Relaxed surfaces of Ti12Al7Si17 (Amm2)

Miller indices refer to the conventional cell with roughly a = 7.2 Å, b = 10.8 Å, c = 13.4 Å. A slab's termination, or an adsorbate's site, needn't be the most stable one. Unless it was free, the lattice is the bulk crystal's, which may come from another functional.

A (001) slab (14 Al, 34 Si and 24 Ti atoms), relaxed in RPBE with the first 36 atoms held:
72
Lattice="7.2834 0 0 0 11.0033 0 0 0 26.6956" pbc="T T F"
Al 0 0 6.275
Si 3.642 0 6.267
Si 0 3.657 6.279
Si 3.642 3.723 6.306
Si 0 7.346 6.279
Si 3.642 7.28 6.306
Ti 1.883 1.922 6.568
Ti 5.401 1.922 6.568
Ti 1.8 5.502 6.592
Ti 5.483 5.502 6.592
Ti 1.883 9.082 6.568
Ti 5.401 9.082 6.568
Si 1.825 0 8.579
Si 5.459 0 8.579
Al 0 1.844 8.622
Al 0 9.159 8.622
Al 3.642 1.84 8.663
Si 1.823 3.674 8.67
Si 5.461 3.674 8.67
Al 0 5.502 8.689
Al 3.642 5.502 8.684
Si 1.823 7.33 8.67
Si 5.461 7.33 8.67
Al 3.642 9.163 8.663
Ti 0 0 10.721
Ti 3.642 0 10.724
Ti 0 3.651 10.756
Ti 3.642 3.67 10.757
Ti 3.642 7.333 10.757
Ti 0 7.353 10.756
Si 1.825 1.819 11.216
Si 5.458 1.819 11.216
Si 1.825 9.184 11.216
Si 5.458 9.184 11.216
Si 1.801 5.502 11.306
Si 5.482 5.502 11.306
Si 0 1.829 12.873
Si 3.642 1.789 12.887
Si 3.642 5.502 12.929
Si 0 9.175 12.873
Si 3.642 9.214 12.887
Al 0 5.502 13.114
Ti 1.809 0 13.375
Ti 5.474 0 13.375
Ti 1.867 3.599 13.359
Ti 5.416 3.599 13.359
Ti 1.867 7.404 13.359
Ti 5.416 7.404 13.359
Al 0 3.648 15.431
Al 0 7.355 15.431
Al 0 0 15.465
Al 3.642 0 15.461
Si 1.823 1.827 15.495
Si 5.46 1.827 15.495
Al 3.642 3.661 15.457
Si 1.81 5.502 15.451
Si 5.474 5.502 15.451
Al 3.642 7.343 15.457
Si 1.823 9.177 15.495
Si 5.46 9.177 15.495
Ti 0 5.502 17.528
Ti 3.642 5.502 17.537
Ti 0 1.837 17.556
Ti 3.642 1.835 17.561
Ti 0 9.166 17.556
Ti 3.642 9.168 17.561
Si 1.82 0 17.825
Si 5.463 0 17.825
Si 1.82 3.671 17.812
Si 5.464 3.671 17.812
Si 1.82 7.333 17.812
Si 5.464 7.333 17.812

A (001) slab with H added as an adsorbate (14 Al, 1 H, 34 Si and 24 Ti atoms), relaxed in RPBE with the first 36 atoms held:
73
Lattice="7.2834 0 0 0 11.0033 0 0 0 26.6956" pbc="T T F"
Si 1.82 0 6.362
Si 5.464 0 6.362
Si 1.82 3.671 6.376
Si 5.464 3.671 6.376
Si 1.82 7.333 6.376
Si 5.464 7.333 6.376
Ti 0 1.838 6.633
Ti 3.642 1.835 6.628
Ti 0 9.166 6.633
Ti 3.642 9.168 6.628
Ti 0 5.502 6.662
Ti 3.642 5.502 6.652
Al 0 0 8.722
Al 3.642 0 8.727
Si 1.823 1.827 8.695
Si 5.46 1.827 8.695
Al 3.642 3.661 8.731
Si 1.81 5.502 8.741
Si 5.473 5.502 8.741
Al 3.642 7.343 8.731
Si 1.823 9.176 8.695
Si 5.46 9.176 8.695
Al 0 3.648 8.757
Al 0 7.355 8.757
Ti 1.807 0 10.816
Ti 5.476 0 10.816
Ti 1.866 3.6 10.831
Ti 5.417 3.6 10.831
Ti 1.866 7.403 10.831
Ti 5.417 7.403 10.831
Al 0 5.502 11.076
Si 0 1.83 11.306
Si 3.642 1.787 11.293
Si 3.642 5.502 11.26
Si 0 9.174 11.306
Si 3.642 9.216 11.293
Si 1.801 5.502 12.879
Si 5.483 5.502 12.879
Si 1.825 1.817 12.969
Si 5.459 1.817 12.969
Si 1.826 9.188 12.969
Si 5.458 9.188 12.969
Ti 0 3.645 13.428
Ti 3.642 3.665 13.429
Ti 3.642 7.334 13.417
Ti 0 7.357 13.424
Ti 0 0.002 13.473
Ti 3.642 0.006 13.473
Al 0 1.843 15.549
Al 3.642 1.835 15.547
Si 1.827 3.677 15.506
Si 5.457 3.677 15.506
Al 0 5.511 15.484
Al 3.642 5.502 15.495
Si 1.83 7.333 15.505
Si 5.454 7.333 15.505
Al 3.642 9.17 15.522
Si 1.82 0 15.616
Si 5.463 0 15.616
Al 0 9.149 15.556
Ti 1.83 1.926 17.65
Ti 5.454 1.926 17.65
Ti 1.819 5.522 17.583
Ti 5.464 5.522 17.583
Ti 1.887 9.088 17.613
Ti 5.397 9.088 17.613
Si 0 3.764 17.771
Si 3.642 0.021 17.947
Si 3.642 3.711 17.902
Si 3.642 7.294 17.863
Si 0 7.355 17.918
Al 0 10.929 17.896
H 0 1.613 18.629

A (001) slab with H added as an adsorbate (14 Al, 1 H, 34 Si and 24 Ti atoms), relaxed in RPBE with the first 36 atoms held:
73
Lattice="7.2834 0 0 0 11.0033 0 0 0 26.6956" pbc="T T F"
Si 1.82 0 6.362
Si 5.464 0 6.362
Si 1.82 3.671 6.376
Si 5.464 3.671 6.376
Si 1.82 7.333 6.376
Si 5.464 7.333 6.376
Ti 0 1.838 6.633
Ti 3.642 1.835 6.628
Ti 0 9.166 6.633
Ti 3.642 9.168 6.628
Ti 0 5.502 6.662
Ti 3.642 5.502 6.652
Al 0 0 8.722
Al 3.642 0 8.727
Si 1.823 1.827 8.695
Si 5.46 1.827 8.695
Al 3.642 3.661 8.731
Si 1.81 5.502 8.741
Si 5.473 5.502 8.741
Al 3.642 7.343 8.731
Si 1.823 9.176 8.695
Si 5.46 9.176 8.695
Al 0 3.648 8.757
Al 0 7.355 8.757
Ti 1.807 0 10.816
Ti 5.476 0 10.816
Ti 1.866 3.6 10.831
Ti 5.417 3.6 10.831
Ti 1.866 7.403 10.831
Ti 5.417 7.403 10.831
Al 0 5.502 11.076
Si 0 1.83 11.306
Si 3.642 1.787 11.293
Si 3.642 5.502 11.26
Si 0 9.174 11.306
Si 3.642 9.216 11.293
Si 1.798 5.507 12.882
Si 5.484 5.506 12.881
Si 1.825 1.821 12.972
Si 5.459 1.819 12.97
Si 1.822 9.192 12.972
Si 5.457 9.191 12.972
Ti -0.001 3.646 13.424
Ti 3.647 3.671 13.42
Ti 3.639 7.337 13.411
Ti 7.281 7.365 13.42
Ti 3.64 0.003 13.462
Ti 7.28 0.005 13.474
Al 3.664 1.842 15.512
Si 1.825 3.677 15.505
Si 5.479 3.692 15.503
Al 0.007 5.512 15.481
Al 3.638 5.506 15.49
Si 1.82 7.339 15.506
Si 5.455 7.334 15.498
Al 3.632 9.166 15.516
Si 1.836 0.01 15.61
Al 0.004 1.832 15.583
Al 7.283 9.168 15.569
Si 5.46 10.993 15.63
Ti 1.926 1.944 17.586
Ti 1.805 5.521 17.578
Ti 5.478 5.517 17.577
Ti 1.861 9.116 17.617
Ti 5.386 9.062 17.591
Ti 5.4 1.919 17.663
Si 0.004 3.705 17.835
Si 3.651 3.742 17.895
Si 3.626 7.292 17.863
Si 7.283 7.36 17.89
Si 3.63 11.001 17.943
Al 7.233 0.02 18.049
H 6.395 1.224 19.077

A (001) slab with H added as an adsorbate (14 Al, 1 H, 34 Si and 24 Ti atoms), relaxed in RPBE with the first 36 atoms held:
73
Lattice="7.2834 0 0 0 11.0033 0 0 0 26.6956" pbc="T T F"
Al 0 0 6.275
Si 3.642 0 6.267
Si 0 3.657 6.279
Si 3.642 3.723 6.306
Si 0 7.346 6.279
Si 3.642 7.28 6.306
Ti 1.883 1.922 6.568
Ti 5.401 1.922 6.568
Ti 1.8 5.502 6.592
Ti 5.483 5.502 6.592
Ti 1.883 9.082 6.568
Ti 5.401 9.082 6.568
Si 1.825 0 8.579
Si 5.459 0 8.579
Al 0 1.844 8.622
Al 0 9.159 8.622
Al 3.642 1.84 8.663
Si 1.823 3.674 8.67
Si 5.461 3.674 8.67
Al 0 5.502 8.689
Al 3.642 5.502 8.684
Si 1.823 7.33 8.67
Si 5.461 7.33 8.67
Al 3.642 9.163 8.663
Ti 0 0 10.721
Ti 3.642 0 10.724
Ti 0 3.651 10.756
Ti 3.642 3.67 10.757
Ti 3.642 7.333 10.757
Ti 0 7.353 10.756
Si 1.825 1.819 11.216
Si 5.458 1.819 11.216
Si 1.825 9.184 11.216
Si 5.458 9.184 11.216
Si 1.801 5.502 11.306
Si 5.482 5.502 11.306
Si 0.003 1.828 12.875
Si 3.638 1.79 12.889
Si 3.644 5.5 12.933
Si 3.644 9.213 12.891
Si 7.281 9.174 12.879
Al 7.282 5.501 13.123
Ti 5.417 3.593 13.341
Ti 1.869 7.403 13.336
Ti 5.474 0.007 13.354
Ti 1.867 3.608 13.357
Ti 5.415 7.402 13.353
Ti 1.809 10.994 13.369
Al 7.276 3.648 15.424
Al 3.648 3.661 15.449
Si 5.474 5.504 15.444
Al 0.011 7.352 15.434
Si 1.822 1.826 15.491
Si 5.46 1.825 15.5
Si 1.809 5.494 15.476
Al 3.629 7.34 15.458
Si 1.822 9.179 15.511
Si 5.459 9.171 15.486
Al 3.646 11.001 15.451
Al 7.277 11.001 15.456
Ti 7.276 1.836 17.547
Ti 0.011 5.507 17.527
Ti 3.624 5.508 17.536
Ti 3.645 1.834 17.551
Ti 0.013 9.156 17.552
Ti 3.627 9.159 17.557
Si 5.46 7.331 17.708
Si 1.817 3.67 17.769
Si 5.46 3.684 17.843
Si 1.818 10.999 17.777
Si 5.462 10.987 17.857
Si 1.818 7.328 18.441
H 1.831 7.322 19.98
